Relaxed crystal structures

Sm2Cu3Sn6 (I4mm), relaxed in r2SCAN:
{"group": "I4mm", "cell": {"a": 4.439, "c": 25.518}, "sites": [["Sm", "2a", 0, 0, 0], ["Sm", "2a", 0, 0, 0.3132], ["Cu", "2a", 0, 0, 0.5521], ["Cu", "4b", 0, 0.5, 0.4031], ["Sn", "2a", 0, 0, 0.4548], ["Sn", "2a", 0, 0, 0.847], ["Sn", "4b", 0, 0.5, 0.1051], ["Sn", "4b", 0, 0.5, 0.2181]]}

LaPtCuSn2 (P4/nmm), relaxed in r2SCAN:
{"group": "P4/nmm", "origin": 2, "cell": {"a": 4.608, "c": 10.44}, "sites": [["La", "2c", 0.25, 0.25, 0.2401], ["Pt", "2a", 0.75, 0.25, 0], ["Sn", "2c", 0.25, 0.25, 0.8692], ["Sn", "2b", 0.75, 0.25, 0.5], ["Cu", "2c", 0.25, 0.25, 0.6262]]}

MgZrCu2Sn2 (P-4m2), relaxed in r2SCAN:
{"group": "P-4m2", "cell": {"a": 4.369, "c": 6.222}, "sites": [["Mg", "1a", 0, 0, 0], ["Zr", "1c", 0.5, 0.5, 0.5], ["Sn", "1b", 0.5, 0.5, 0], ["Sn", "1d", 0, 0, 0.5], ["Cu", "2g", 0, 0.5, 0.2503]]}

RhCuSn (P63/mmc), relaxed in r2SCAN:
{"group": "P6_3/mmc", "cell": {"a": 4.314, "c": 5.646}, "sites": [["Rh", "2a", 0, 0, 0], ["Cu", "2c", "1/3", "2/3", 0.25], ["Sn", "2d", "1/3", "2/3", 0.75]]}

LaRhCuSn2 (P4/nmm), relaxed in r2SCAN:
{"group": "P4/nmm", "origin": 2, "cell": {"a": 4.552, "c": 10.523}, "sites": [["La", "2c", 0.25, 0.25, 0.2398], ["Cu", "2a", 0.75, 0.25, 0], ["Sn", "2c", 0.25, 0.25, 0.8726], ["Sn", "2b", 0.75, 0.25, 0.5], ["Rh", "2c", 0.25, 0.25, 0.6264]]}

LaRuCuSn2 (P4/nmm), relaxed in r2SCAN:
{"group": "P4/nmm", "origin": 2, "cell": {"a": 4.528, "c": 10.664}, "sites": [["La", "2c", 0.25, 0.25, 0.2459], ["Cu", "2a", 0.75, 0.25, 0], ["Sn", "2c", 0.25, 0.25, 0.8748], ["Sn", "2b", 0.75, 0.25, 0.5], ["Ru", "2c", 0.25, 0.25, 0.631]]}
